Relaxed point defects in WSr3O6 (R-3)

Each is one defect in a periodic cell, named by the atoms that it adds and removes. Nearby atoms may have rearranged, and its site needn't be the most stable one. Unless it was free, the lattice is the bulk crystal's, which may come from another functional.

Sr in place of one O atom (O35Sr19W6, charge +2), loosely relaxed in r2SCAN:
60
Lattice="4.9137 -8.5109 0 -4.9137 -8.5109 0 0 0 -11.4803" pbc="T T T"
W -4.866 -8.566 -11.428
O -0.942 -12.351 -10.795
O 1.687 -11.492 -10.614
O -0.569 -9.713 -10.6
O -3.796 -7.305 -10.391
O 0.66 -1.46 -10.303
Sr 0.965 -7.908 -10.23
O 3.476 -8.307 -10.095
Sr -2.333 -5.342 -10.018
Sr 1.615 -3.673 -9.995
Sr -0.751 -14.436 -9.765
W 0.082 -11.19 -9.576
Sr 3.467 -10.627 -9.119
Sr -2.428 -8.805 -8.994
O -0.817 -6.945 -8.846
O 1.743 -5.927 -8.789
O -0.447 -4.29 -8.817
O 0.637 -12.816 -8.606
O -1.493 -11.074 -8.476
O 1.121 -9.95 -8.473
Sr 2.865 -7.847 -7.761
W 0.083 -5.723 -7.678
O 3.852 -9.822 -6.756
O -3.258 -8.738 -6.644
O 0.753 -7.21 -6.558
O -1.498 -5.562 -6.618
O 0.988 -4.505 -6.516
Sr 0.91 -13.61 -6.32
Sr -2.45 -11.055 -6.202
Sr 1.441 -9.618 -5.937
W -4.808 -8.571 -5.518
Sr -1.471 -7.627 -5.268
Sr -0.965 -3.49 -5.323
Sr 2.369 -5.915 -5.084
O -0.978 -12.63 -4.95
O 1.514 -11.717 -4.878
O -0.657 -9.956 -4.909
O 3.318 -8.185 -4.703
O -4.004 -7.093 -4.715
O 0.57 -1.741 -4.693
W -0.071 -11.425 -3.764
O -1.089 -6.944 -2.983
O -0.666 -4.196 -2.978
O 1.558 -5.873 -2.922
O -1.63 -11.163 -2.68
O 0.937 -10.117 -2.736
O 0.494 -12.814 -2.584
Sr 2.44 -8.161 -2.33
Sr -3.464 -6.538 -2.324
Sr 0.854 -2.352 -2.346
W -0.095 -5.673 -1.899
Sr -1.637 -13.285 -1.478
Sr 2.393 -11.682 -1.456
Sr -0.994 -9.076 -1.488
O -3.453 -8.746 -1.195
O 3.89 -9.72 -1.03
O -0.684 -15.513 -0.882
O 0.559 -7.231 -0.934
O -1.686 -5.47 -0.844
O 0.886 -4.43 -0.771

Sr in place of one O atom (O35Sr19W6, charge +4), loosely relaxed in r2SCAN:
60
Lattice="4.9137 -8.5109 0 -4.9137 -8.5109 0 0 0 -11.4803" pbc="T T T"
W -4.871 -8.536 -11.408
O -0.928 -12.282 -10.825
O 1.71 -11.528 -10.589
O -0.517 -9.694 -10.61
O 0.679 -1.473 -10.35
O -3.823 -7.294 -10.344
Sr 0.984 -7.865 -10.241
O 3.496 -8.273 -10.027
Sr -2.347 -5.342 -10.004
Sr -0.783 -14.399 -9.86
Sr 1.628 -3.674 -9.942
W 0.106 -11.185 -9.598
Sr 3.49 -10.61 -9.176
Sr -2.366 -8.815 -9.101
O -0.809 -6.926 -8.823
O -0.459 -4.286 -8.807
O 1.766 -5.894 -8.709
O 0.572 -12.837 -8.589
O -1.461 -11.035 -8.485
O 1.175 -9.914 -8.49
Sr 2.776 -7.799 -7.718
W 0.043 -5.694 -7.661
O 4.004 -9.824 -6.757
O -3.39 -8.774 -6.764
O -1.524 -5.548 -6.579
O 0.714 -7.186 -6.534
O 0.922 -4.436 -6.486
Sr 0.93 -13.61 -6.287
Sr -2.381 -11.118 -6.293
Sr 1.367 -9.667 -6.014
W 0.15 -0.272 -5.518
Sr -1.458 -7.652 -5.267
O 3.366 -7.951 -5.212
Sr -0.973 -3.555 -5.193
O -0.958 -12.671 -5.008
O -0.688 -9.988 -4.968
Sr 2.209 -5.811 -5.017
O 1.525 -11.733 -4.941
O -3.979 -7.265 -4.747
O 0.534 -1.614 -4.398
W -0.083 -11.439 -3.787
O -1.07 -6.921 -3.007
O -0.609 -4.175 -2.899
O 0.949 -10.128 -2.822
O 1.581 -5.885 -2.849
O -1.631 -11.181 -2.729
O 0.501 -12.824 -2.637
Sr 2.44 -8.155 -2.338
Sr -3.455 -6.551 -2.345
Sr 0.874 -2.416 -2.073
W -0.097 -5.706 -1.845
Sr -1.618 -13.284 -1.482
Sr -0.995 -9.095 -1.508
Sr 2.371 -11.691 -1.447
O -3.456 -8.707 -1.164
O 3.846 -9.693 -0.98
O 0.557 -7.297 -0.955
O -0.699 -15.495 -0.871
O -1.696 -5.505 -0.837
O 0.899 -4.516 -0.67

Sr in place of one O atom (O35Sr19W6, charge +3, atomic moments summing to 0.4 μB), loosely relaxed in r2SCAN:
60
Lattice="4.9137 -8.5109 0 -4.9137 -8.5109 0 0 0 -11.4803" pbc="T T T"
W -4.871 -8.541 -11.422
O -0.932 -12.322 -10.799
O 1.697 -11.496 -10.615
O -0.547 -9.695 -10.609
O -3.809 -7.29 -10.376
O 0.662 -1.458 -10.324
Sr 0.961 -7.869 -10.245
O 3.475 -8.277 -10.073
Sr -2.339 -5.329 -10.016
Sr 1.62 -3.667 -9.97
Sr -0.755 -14.412 -9.77
W 0.097 -11.177 -9.588
Sr 3.47 -10.603 -9.167
Sr -2.404 -8.806 -9.052
O -0.827 -6.923 -8.826
O 1.733 -5.898 -8.754
O -0.46 -4.271 -8.796
O 0.63 -12.796 -8.595
O -1.476 -11.051 -8.48
O 1.15 -9.919 -8.489
Sr 2.797 -7.806 -7.754
W 0.054 -5.699 -7.663
O 3.94 -9.77 -6.774
O -3.334 -8.782 -6.709
O -1.516 -5.548 -6.584
O 0.726 -7.195 -6.546
O 0.953 -4.473 -6.482
Sr 0.901 -13.643 -6.314
Sr -2.408 -11.093 -6.245
Sr 1.403 -9.642 -5.972
W -4.806 -8.695 -5.528
Sr -1.478 -7.65 -5.276
Sr -0.967 -3.526 -5.242
Sr 2.322 -5.896 -5.069
O -0.966 -12.655 -4.976
O 1.518 -11.736 -4.92
O -0.672 -9.975 -4.938
O 3.295 -8.172 -4.843
O -4.003 -7.218 -4.71
O 0.578 -1.655 -4.538
W -0.072 -11.441 -3.776
O -1.079 -6.93 -3.006
O 1.571 -5.867 -2.905
O -0.635 -4.177 -2.941
O 0.948 -10.129 -2.784
O -1.624 -11.179 -2.703
O 0.505 -12.825 -2.611
Sr 2.457 -8.167 -2.366
Sr -3.453 -6.548 -2.328
Sr 0.874 -2.391 -2.192
W -0.087 -5.692 -1.884
Sr -1.622 -13.291 -1.474
Sr 2.388 -11.685 -1.456
Sr -0.988 -9.088 -1.508
O -3.447 -8.728 -1.174
O 3.875 -9.705 -1.011
O 0.568 -7.265 -0.965
O -0.687 -15.504 -0.888
O -1.678 -5.487 -0.844
O 0.899 -4.475 -0.724

Sr in place of one O atom (O35Sr19W6, charge +1, atomic moments summing to 0.9 μB), loosely relaxed in r2SCAN:
60
Lattice="4.9137 -8.5109 0 -4.9137 -8.5109 0 0 0 -11.4803" pbc="T T T"
W -4.864 -8.57 -11.421
O -0.954 -12.344 -10.808
O 1.678 -11.498 -10.618
O -0.568 -9.705 -10.599
O -3.759 -7.303 -10.394
O 0.664 -1.459 -10.286
Sr 0.971 -7.908 -10.219
O 3.457 -8.32 -10.084
Sr -2.323 -5.345 -9.996
Sr 1.6 -3.682 -9.986
Sr -0.747 -14.459 -9.818
W 0.071 -11.2 -9.579
Sr 3.46 -10.628 -9.117
Sr -2.422 -8.801 -8.999
O -0.805 -6.956 -8.837
O 1.778 -5.925 -8.817
O -0.464 -4.275 -8.827
O 0.623 -12.825 -8.613
O -1.506 -11.08 -8.478
O 1.115 -9.962 -8.462
Sr 2.862 -7.837 -7.766
W 0.098 -5.727 -7.679
O 3.851 -9.816 -6.748
O -3.251 -8.74 -6.638
O -1.525 -5.539 -6.612
O 0.774 -7.232 -6.514
O 1.006 -4.51 -6.507
Sr 0.924 -13.608 -6.327
Sr -2.453 -11.059 -6.205
Sr 1.447 -9.609 -5.93
W -4.8 -8.572 -5.508
Sr -1.455 -7.603 -5.289
Sr -0.962 -3.5 -5.343
Sr 2.373 -5.93 -5.084
O -0.982 -12.631 -4.954
O 1.516 -11.716 -4.871
O -0.659 -9.956 -4.916
O 3.336 -8.194 -4.672
O -3.998 -7.086 -4.715
O 0.575 -1.753 -4.695
W -0.075 -11.424 -3.766
O -1.092 -6.943 -2.984
O -0.672 -4.194 -2.985
O 1.554 -5.872 -2.924
O -1.635 -11.164 -2.68
O 0.931 -10.109 -2.735
O 0.493 -12.812 -2.583
Sr 2.439 -8.161 -2.315
Sr -3.47 -6.545 -2.312
Sr 0.842 -2.337 -2.339
W -0.102 -5.669 -1.902
Sr -1.644 -13.283 -1.484
Sr 2.394 -11.675 -1.453
Sr -1.007 -9.075 -1.48
O -3.439 -8.743 -1.223
O 3.873 -9.722 -1.055
O -0.692 -15.502 -0.887
O 0.55 -7.225 -0.927
O -1.688 -5.461 -0.843
O 0.885 -4.424 -0.778

Sr in place of one W atom (O36Sr19W5, charge -4), relaxed in r2SCAN:
60
Lattice="4.9137 -8.5109 0 -4.9137 -8.5109 0 0 0 -11.4803" pbc="T T T"
O -0.98 -12.635 -10.693
O 1.609 -11.553 -10.692
O -0.622 -9.853 -10.692
O 3.367 -8.3 -10.349
O -3.953 -7.277 -10.349
O 0.594 -1.449 -10.35
Sr 0.954 -7.999 -10.031
Sr -2.487 -5.334 -10.032
Sr 1.541 -3.69 -10.03
W 0.002 -11.348 -9.595
Sr -0.95 -14.672 -9.131
Sr 3.357 -10.512 -9.13
Sr -2.398 -8.862 -9.131
O -0.949 -6.903 -8.989
O 1.544 -5.885 -8.986
O -0.587 -4.236 -8.988
O 0.681 -12.803 -8.557
O -1.594 -11.21 -8.554
O 0.922 -10.036 -8.554
W 0.002 -5.674 -7.794
O -0.81 -14.995 -6.896
O 3.567 -10.229 -6.894
O -2.75 -8.823 -6.898
O 0.583 -7.133 -6.726
O -1.552 -5.451 -6.726
O 0.973 -4.442 -6.726
Sr 0.916 -13.588 -6.146
Sr -2.396 -11.019 -6.142
Sr 1.486 -9.437 -6.142
Sr -4.912 -8.511 -5.74
Sr -1.482 -7.586 -5.339
Sr 2.4 -6.004 -5.339
Sr -0.913 -3.435 -5.335
O -0.97 -12.581 -4.753
O 1.555 -11.572 -4.755
O -0.579 -9.889 -4.754
O 2.755 -8.201 -4.583
O -3.563 -6.794 -4.585
O 0.813 -2.027 -4.584
W 0.002 -11.348 -3.686
O -0.918 -6.986 -2.927
O 1.598 -5.813 -2.927
O -0.676 -4.22 -2.923
O 0.592 -12.787 -2.491
O -1.539 -11.138 -2.493
O 0.954 -10.119 -2.491
Sr 2.403 -8.161 -2.349
Sr -3.352 -6.511 -2.349
Sr 0.955 -2.351 -2.348
W 0.002 -5.675 -1.885
Sr -1.536 -13.334 -1.45
Sr 2.492 -11.689 -1.448
Sr -0.949 -9.024 -1.449
O -0.59 -15.574 -1.13
O 3.957 -9.746 -1.131
O -3.362 -8.723 -1.13
O 0.627 -7.169 -0.788
O -1.604 -5.47 -0.787
O 0.985 -4.387 -0.788
W -4.912 -8.511 0

Sr in place of one W atom (O36Sr19W5, charge -3, atomic moments summing to 0.8 μB), relaxed in r2SCAN:
60
Lattice="4.9137 -8.5109 0 -4.9137 -8.5109 0 0 0 -11.4803" pbc="T T T"
O -0.982 -12.634 -10.686
O 1.609 -11.553 -10.686
O -0.624 -9.851 -10.683
O 3.366 -8.298 -10.349
O -3.952 -7.278 -10.348
O 0.592 -1.45 -10.348
Sr 0.951 -7.994 -10.029
Sr -2.483 -5.335 -10.029
Sr 1.537 -3.693 -10.027
W 0.001 -11.348 -9.597
Sr -0.95 -14.673 -9.145
Sr 3.356 -10.51 -9.146
Sr -2.401 -8.863 -9.146
O -0.952 -6.906 -8.961
O 1.546 -5.884 -8.959
O -0.59 -4.233 -8.961
O 0.668 -12.809 -8.551
O -1.594 -11.194 -8.547
O 0.935 -10.043 -8.549
W 0.001 -5.674 -7.781
O -0.804 -15.025 -6.884
O 3.591 -10.207 -6.884
O -2.779 -8.81 -6.884
O 0.585 -7.131 -6.7
O -1.55 -5.453 -6.697
O 0.971 -4.441 -6.7
Sr 0.923 -13.569 -6.163
Sr -2.383 -11.034 -6.158
Sr 1.464 -9.441 -6.163
Sr -4.91 -8.511 -5.74
Sr -1.459 -7.581 -5.318
Sr 2.387 -5.989 -5.322
Sr -0.918 -3.453 -5.317
O -0.967 -12.581 -4.78
O 1.554 -11.569 -4.783
O -0.581 -9.892 -4.78
O 2.785 -8.213 -4.596
O -3.585 -6.816 -4.596
O 0.809 -1.999 -4.596
W 0.003 -11.348 -3.699
O -0.931 -6.979 -2.931
O 1.598 -5.829 -2.933
O -0.663 -4.213 -2.929
O 0.594 -12.789 -2.519
O -1.542 -11.138 -2.521
O 0.956 -10.117 -2.519
Sr 2.406 -8.16 -2.334
Sr -3.352 -6.513 -2.334
Sr 0.954 -2.349 -2.335
W 0.003 -5.675 -1.883
Sr -1.532 -13.33 -1.453
Sr 2.487 -11.688 -1.451
Sr -0.947 -9.029 -1.451
O -0.588 -15.573 -1.132
O 3.956 -9.745 -1.132
O -3.362 -8.725 -1.131
O 0.629 -7.172 -0.797
O -1.604 -5.469 -0.793
O 0.987 -4.388 -0.794
W -4.912 -8.511 0

W in place of one O atom (O35Sr18W7, charge +2), loosely relaxed in r2SCAN:
60
Lattice="4.9137 -8.5109 0 -4.9137 -8.5109 0 0 0 -11.4803" pbc="T T T"
W -4.801 -8.572 -11.402
O -0.982 -12.404 -10.82
O 1.637 -11.586 -10.741
O -0.546 -9.71 -10.59
O -3.69 -7.311 -10.443
O 0.724 -1.483 -10.32
Sr 1.134 -7.973 -10.065
Sr -2.239 -5.387 -10.029
Sr 1.662 -3.658 -10.012
Sr -0.664 -14.466 -9.704
O 3.665 -8.319 -9.653
W 0.086 -11.252 -9.646
Sr 3.454 -10.756 -9.289
Sr -2.355 -8.82 -9.014
O -0.267 -4.445 -8.869
O -0.699 -6.998 -8.781
O 0.713 -12.825 -8.649
O 1.149 -10.066 -8.602
O -1.473 -11.136 -8.47
O 2.141 -6.493 -8.102
W 3.42 -7.996 -7.624
W -0.064 -5.779 -7.462
O 3.943 -9.84 -7.118
O -3.147 -8.706 -6.719
O -1.676 -5.444 -6.654
O 0.867 -4.444 -6.485
Sr 0.754 -13.541 -6.312
Sr 1.166 -9.5 -6.263
Sr -2.545 -11.016 -6.173
O 0.369 -7.126 -6.242
W -4.818 -8.415 -5.865
O 3.079 -8.227 -5.342
Sr -1.057 -3.283 -5.318
Sr 2.338 -5.934 -5.235
Sr -1.656 -7.592 -5.082
O 1.427 -11.564 -4.977
O -1.064 -12.561 -4.932
O -0.765 -9.888 -4.881
O 0.814 -15.54 -4.72
O 0.381 -1.466 -4.619
W -0.104 -11.333 -3.796
O 1.571 -5.929 -2.963
O -0.627 -4.229 -3.034
O -1.099 -6.983 -2.854
O 0.496 -12.781 -2.664
O 0.924 -10.079 -2.723
O -1.637 -11.107 -2.645
Sr 2.432 -8.171 -2.396
Sr 0.848 -2.319 -2.405
Sr -3.47 -6.489 -2.305
W -0.042 -5.679 -1.888
Sr -1.628 -13.278 -1.534
Sr 2.403 -11.693 -1.528
Sr -0.957 -9.053 -1.41
O -3.489 -8.725 -1.216
O 3.829 -9.705 -0.892
O 0.645 -7.186 -0.847
O -1.645 -5.418 -0.848
O 0.925 -4.394 -0.805
O -0.794 -15.553 -0.71

W in place of one O atom (O35Sr18W7, charge +4), loosely relaxed in r2SCAN:
60
Lattice="4.9137 -8.5109 0 -4.9137 -8.5109 0 0 0 -11.4803" pbc="T T T"
O -0.963 -12.471 -10.757
O 1.71 -11.518 -10.688
O -0.548 -9.78 -10.667
O -3.703 -7.362 -10.54
O 0.595 -1.399 -10.365
Sr 1.062 -7.986 -10.055
Sr -2.277 -5.345 -10.072
Sr 1.655 -3.651 -10.017
W 0.096 -11.278 -9.656
Sr -0.676 -14.551 -9.648
Sr 3.438 -10.598 -9.056
Sr -2.325 -8.828 -9.116
O 3.344 -8.184 -8.945
O -0.364 -4.342 -8.888
O -0.754 -6.951 -8.794
O 0.719 -12.855 -8.65
O 1.051 -10.059 -8.564
O -1.49 -11.094 -8.503
O 1.913 -6.045 -8.447
W 0.083 -5.676 -7.647
W 2.908 -7.623 -7.265
O -3.411 -8.732 -6.882
O 3.621 -9.657 -6.763
O -1.458 -5.605 -6.571
O 0.916 -7.153 -6.487
O 0.84 -4.319 -6.529
Sr 0.748 -13.64 -6.348
Sr -2.462 -11.033 -6.298
Sr 1.169 -9.705 -6.225
W -4.864 -8.495 -5.772
Sr -1.11 -3.427 -5.298
O 3.135 -7.745 -5.219
Sr -1.473 -7.644 -5.238
O -1.056 -12.608 -4.986
O 1.417 -11.732 -4.986
O -0.776 -9.955 -4.877
Sr 2.012 -5.605 -4.879
O -3.992 -7.148 -4.796
O 0.231 -1.469 -4.629
W -0.098 -11.443 -3.794
O -0.482 -4.333 -3.105
O -0.951 -6.999 -2.983
O 0.973 -10.158 -2.805
O 1.714 -5.986 -2.687
O 0.524 -12.838 -2.643
O -1.608 -11.229 -2.645
Sr -3.297 -6.455 -2.499
Sr 0.903 -2.446 -2.455
Sr 2.473 -8.228 -2.445
W -0.002 -5.731 -1.809
Sr 2.448 -11.693 -1.497
Sr -0.88 -9.113 -1.52
Sr -1.532 -13.332 -1.408
O -3.357 -8.727 -1.445
O 3.983 -9.743 -1.081
O -1.66 -5.461 -0.904
O 0.566 -7.254 -0.801
O 0.892 -4.392 -0.762
O 4.053 -7.174 -0.618
W -4.629 -8.601 -0.174

W in place of one O atom (O35Sr18W7, charge +6), loosely relaxed in r2SCAN:
60
Lattice="4.9137 -8.5109 0 -4.9137 -8.5109 0 0 0 -11.4803" pbc="T T T"
O -1.011 -12.461 -10.816
O 1.669 -11.562 -10.717
O -0.64 -9.801 -10.696
O -3.72 -7.369 -10.473
O 0.591 -1.394 -10.26
Sr 0.872 -7.964 -10.081
Sr -2.35 -5.344 -10.072
Sr 1.611 -3.657 -10.027
Sr -0.714 -14.525 -9.747
W 0.045 -11.297 -9.711
Sr 3.356 -10.534 -9.154
Sr -2.333 -8.862 -9.105
O 3.22 -8.111 -9.036
O -0.497 -4.249 -8.824
O 0.647 -12.856 -8.656
O 1.023 -10.023 -8.684
O -0.855 -6.923 -8.691
O 1.713 -6.027 -8.553
O -1.499 -11.121 -8.52
W -0.041 -5.569 -7.655
W 2.685 -7.458 -7.443
O -3.426 -8.837 -6.862
O 3.516 -9.274 -6.578
O 1.016 -7.193 -6.472
O -1.488 -5.592 -6.486
O 0.834 -4.356 -6.482
Sr 1.076 -9.821 -6.379
Sr 0.777 -13.676 -6.33
Sr -2.381 -11.125 -6.317
O 3.94 -6.983 -6.04
W -4.724 -8.585 -5.656
Sr -1.351 -7.66 -5.16
Sr -1.115 -3.486 -5.179
O -1.001 -12.627 -5.015
O 1.447 -11.724 -5.034
O -0.749 -9.97 -4.904
Sr 2.106 -5.598 -4.859
O -3.858 -7.348 -4.628
O 0.282 -1.498 -4.557
W -0.053 -11.454 -3.808
O -0.423 -4.36 -3.08
O -0.972 -7.014 -2.936
O 0.987 -10.187 -2.805
O 0.567 -12.869 -2.694
O -1.597 -11.27 -2.705
O 1.723 -6.092 -2.707
Sr -3.289 -6.491 -2.371
Sr 0.934 -2.496 -2.341
Sr 2.389 -8.277 -2.126
W 0.012 -5.764 -1.801
Sr -1.507 -13.365 -1.47
Sr 2.451 -11.725 -1.498
Sr -0.91 -9.17 -1.546
O -3.351 -8.787 -1.369
O 3.975 -9.795 -0.937
O -1.614 -5.46 -0.866
O 0.549 -7.307 -0.799
O 0.958 -4.458 -0.76
O 4.11 -7.18 -0.62
W -4.62 -8.626 -0.109

W in place of one O atom (O35Sr18W7, charge +8), loosely relaxed in r2SCAN:
60
Lattice="4.9137 -8.5109 0 -4.9137 -8.5109 0 0 0 -11.4803" pbc="T T T"
W -4.723 -8.508 -11.469
O -0.981 -12.473 -10.664
O 1.69 -11.415 -10.606
O -0.439 -9.699 -10.618
Sr 1.163 -7.749 -10.432
O -3.738 -7.261 -10.396
O 0.715 -1.342 -10.24
Sr -2.237 -5.314 -10.115
Sr 1.56 -3.62 -10.073
W 0.027 -11.278 -9.772
Sr -0.559 -14.465 -9.337
Sr 3.488 -10.544 -9.225
Sr -2.224 -8.742 -9.112
O 3.492 -8.116 -9.132
O -0.637 -6.88 -8.912
O -0.382 -4.246 -8.737
O 1.904 -6.199 -8.491
O 0.84 -12.503 -8.437
O 1.416 -9.246 -8.415
O -1.178 -10.858 -8.34
W 0.015 -5.666 -7.652
W 2.426 -7.921 -7.639
O -3.503 -8.857 -6.949
Sr 0.785 -10.562 -6.602
O 3.93 -7.067 -6.636
O -1.472 -5.727 -6.591
O 3.28 -9.404 -6.537
O 0.961 -7.371 -6.523
O 0.95 -4.553 -6.455
Sr 0.878 -13.796 -6.156
Sr -2.495 -11.137 -6.176
W -4.841 -8.629 -5.813
Sr -1.234 -7.78 -5.199
Sr -1.077 -3.598 -5.183
O -0.941 -12.634 -5.044
Sr 2.363 -5.839 -5.013
O -0.712 -10.041 -4.882
O 1.518 -11.87 -4.765
O -4.197 -7.38 -4.679
O 0.279 -1.557 -4.743
W -0.091 -11.477 -3.682
O -1.088 -6.888 -3.08
O -0.578 -4.196 -2.976
O 1.628 -5.978 -2.852
O -1.689 -11.271 -2.673
O 0.879 -10.18 -2.7
O 0.427 -12.873 -2.516
Sr -3.355 -6.449 -2.437
Sr 0.851 -2.412 -2.298
Sr 2.354 -8.264 -2.234
W -0.067 -5.714 -1.921
Sr 2.414 -11.71 -1.487
Sr -1.049 -9.105 -1.548
Sr -1.643 -13.405 -1.404
O -3.544 -8.644 -1.345
O 0.464 -7.334 -1.045
O -1.666 -5.492 -0.897
O 3.856 -9.733 -0.726
O 0.891 -4.505 -0.713
O 3.893 -7.127 -0.389

W in place of one O atom (O35Sr18W7, charge -2), loosely relaxed in r2SCAN:
60
Lattice="4.9137 -8.5109 0 -4.9137 -8.5109 0 0 0 -11.4803" pbc="T T T"
O -0.509 -9.88 -10.714
O -0.988 -12.575 -10.639
O 1.684 -11.582 -10.518
O 3.406 -8.09 -10.28
O 0.617 -1.374 -10.349
Sr 0.902 -7.862 -10.056
Sr 1.517 -3.622 -10.016
W 0.02 -11.289 -9.564
Sr -2.346 -5.146 -9.558
Sr 3.434 -10.306 -9.21
Sr -2.375 -8.845 -9.154
Sr -0.917 -14.61 -9.136
O 1.605 -5.812 -8.735
O -0.856 -6.925 -8.586
O -0.442 -4.059 -8.628
O -1.591 -11.102 -8.486
O 0.969 -9.952 -8.507
O 0.594 -12.796 -8.432
W 0.097 -5.621 -7.557
O -0.674 -15.561 -6.904
O -3.327 -8.821 -6.902
O 3.879 -9.845 -6.849
O -1.558 -5.397 -6.492
O 0.647 -7.105 -6.374
O 0.992 -4.417 -6.307
Sr 0.924 -13.625 -6.235
Sr -2.456 -11.003 -6.18
Sr 1.51 -9.388 -6.211
W -0.015 -0.046 -5.871
Sr -1.486 -7.593 -5.289
Sr 2.493 -6.036 -5.235
Sr -0.945 -3.377 -5.207
O -0.952 -12.615 -5.047
O 1.535 -11.569 -5.009
O -3.871 -7.196 -4.961
O -0.598 -9.871 -4.921
O 3.356 -8.299 -4.694
O 0.614 -1.468 -4.673
W -0.02 -11.399 -3.855
O 1.523 -5.945 -2.996
O -0.718 -4.235 -2.882
O -1.208 -6.971 -2.821
Sr -3.813 -6.635 -2.772
O 0.519 -12.873 -2.745
O -1.6 -11.231 -2.741
O 0.994 -10.257 -2.684
Sr 2.438 -8.334 -2.407
Sr 0.838 -2.335 -2.312
W -0.009 -5.753 -1.857
Sr -0.851 -9.201 -1.545
O -0.771 -15.643 -1.371
Sr -1.56 -13.362 -1.412
Sr 2.409 -11.84 -1.348
O -3.253 -8.781 -1.276
O 3.89 -9.869 -1.156
O 0.671 -7.314 -0.916
O 0.973 -4.449 -0.794
O -1.544 -5.582 -0.462
W -2.74 -7.206 -0.22
W 0.023 -16.87 -0.013

W in place of one O atom (O35Sr18W7, charge +3, atomic moments summing to 0.9 μB), loosely relaxed in r2SCAN:
60
Lattice="4.9137 -8.5109 0 -4.9137 -8.5109 0 0 0 -11.4803" pbc="T T T"
O -0.982 -12.466 -10.747
O 1.67 -11.491 -10.676
O -0.573 -9.767 -10.649
O -3.718 -7.347 -10.537
O 0.593 -1.402 -10.376
Sr 1.04 -7.982 -10.057
Sr -2.307 -5.325 -10.045
Sr 1.629 -3.665 -10.01
Sr -0.715 -14.55 -9.617
W 0.059 -11.266 -9.623
Sr 3.406 -10.579 -9.085
Sr -2.362 -8.819 -9.092
O 3.326 -8.198 -9.119
O -0.398 -4.313 -8.857
O -0.794 -6.938 -8.812
O 0.7 -12.841 -8.628
O 1.848 -5.998 -8.583
O -1.548 -11.095 -8.506
O 0.997 -10.065 -8.504
W 0.115 -5.689 -7.681
W 2.962 -7.724 -7.315
O -3.421 -8.668 -6.864
O 3.656 -9.682 -6.819
O 0.973 -7.198 -6.584
O -1.427 -5.626 -6.562
O 0.894 -4.374 -6.521
Sr 0.79 -13.659 -6.333
Sr -2.495 -11.006 -6.26
Sr 1.247 -9.68 -6.137
W -4.887 -8.487 -5.716
Sr -1.066 -3.467 -5.31
Sr -1.496 -7.646 -5.246
O -1.024 -12.58 -4.986
O 3.165 -7.961 -5.026
Sr 2.196 -5.725 -5.01
O 1.451 -11.744 -4.938
O -0.754 -9.944 -4.866
O -3.975 -7.158 -4.718
O 0.379 -1.569 -4.709
W -0.087 -11.435 -3.781
O -0.974 -6.981 -2.982
O -0.593 -4.272 -3.039
O 0.979 -10.136 -2.793
O 1.66 -5.92 -2.788
O 0.509 -12.826 -2.609
O -1.601 -11.207 -2.631
Sr 2.469 -8.193 -2.461
Sr -3.308 -6.442 -2.458
Sr 0.901 -2.432 -2.47
W -0.014 -5.707 -1.833
Sr 2.444 -11.683 -1.485
Sr -0.876 -9.096 -1.507
Sr -1.566 -13.324 -1.409
O -3.357 -8.728 -1.424
O 3.97 -9.724 -1.089
O -1.651 -5.466 -0.865
O 0.593 -7.225 -0.83
O 0.904 -4.384 -0.78
O 4.085 -7.141 -0.679
W -4.643 -8.588 -0.167

W in place of one O atom (O35Sr18W7, charge +1, atomic moments summing to 0.9 μB), loosely relaxed in r2SCAN:
60
Lattice="4.9137 -8.5109 0 -4.9137 -8.5109 0 0 0 -11.4803" pbc="T T T"
W -4.857 -8.554 -11.358
O -0.984 -12.401 -10.807
O 1.642 -11.586 -10.712
O -0.548 -9.716 -10.599
O -3.735 -7.293 -10.417
O 0.731 -1.492 -10.327
Sr 1.125 -7.984 -10.083
Sr -2.266 -5.378 -10.005
Sr 1.645 -3.669 -9.99
O 3.657 -8.303 -9.707
Sr -0.719 -14.458 -9.647
W 0.078 -11.248 -9.633
Sr 3.466 -10.724 -9.253
Sr -2.373 -8.816 -9.019
O -0.313 -4.408 -8.891
O -0.712 -6.995 -8.833
O 0.693 -12.817 -8.622
O 1.138 -10.05 -8.587
O -1.479 -11.124 -8.468
O 2 -6.389 -8.222
W 3.39 -7.978 -7.577
W 0.038 -5.801 -7.541
O 3.94 -9.87 -7.07
O -3.105 -8.729 -6.719
O -1.606 -5.47 -6.668
O 0.916 -4.438 -6.529
Sr 0.82 -13.564 -6.3
O 0.414 -7.148 -6.272
Sr 1.209 -9.512 -6.233
Sr -2.528 -11.01 -6.145
W -4.818 -8.437 -5.897
Sr -1.009 -3.322 -5.351
O 3.084 -8.222 -5.285
Sr 2.346 -5.933 -5.242
Sr -1.629 -7.57 -5.134
O -1.027 -12.573 -4.931
O 1.461 -11.578 -4.941
O -0.727 -9.889 -4.868
O 0.82 -15.556 -4.745
O 0.436 -1.515 -4.636
W -0.088 -11.344 -3.788
O 1.558 -5.916 -2.97
O -0.641 -4.219 -3.017
O -1.11 -6.978 -2.87
O -1.642 -11.113 -2.654
O 0.924 -10.089 -2.696
O 0.496 -12.79 -2.64
Sr 2.427 -8.165 -2.413
Sr 0.838 -2.297 -2.395
Sr -3.499 -6.523 -2.307
W -0.058 -5.678 -1.89
Sr -1.638 -13.274 -1.523
Sr 2.397 -11.7 -1.504
Sr -0.977 -9.05 -1.416
O -3.507 -8.727 -1.18
O 3.787 -9.687 -0.877
O 0.638 -7.194 -0.863
O -0.78 -15.527 -0.778
O -1.657 -5.434 -0.84
O 0.914 -4.402 -0.797
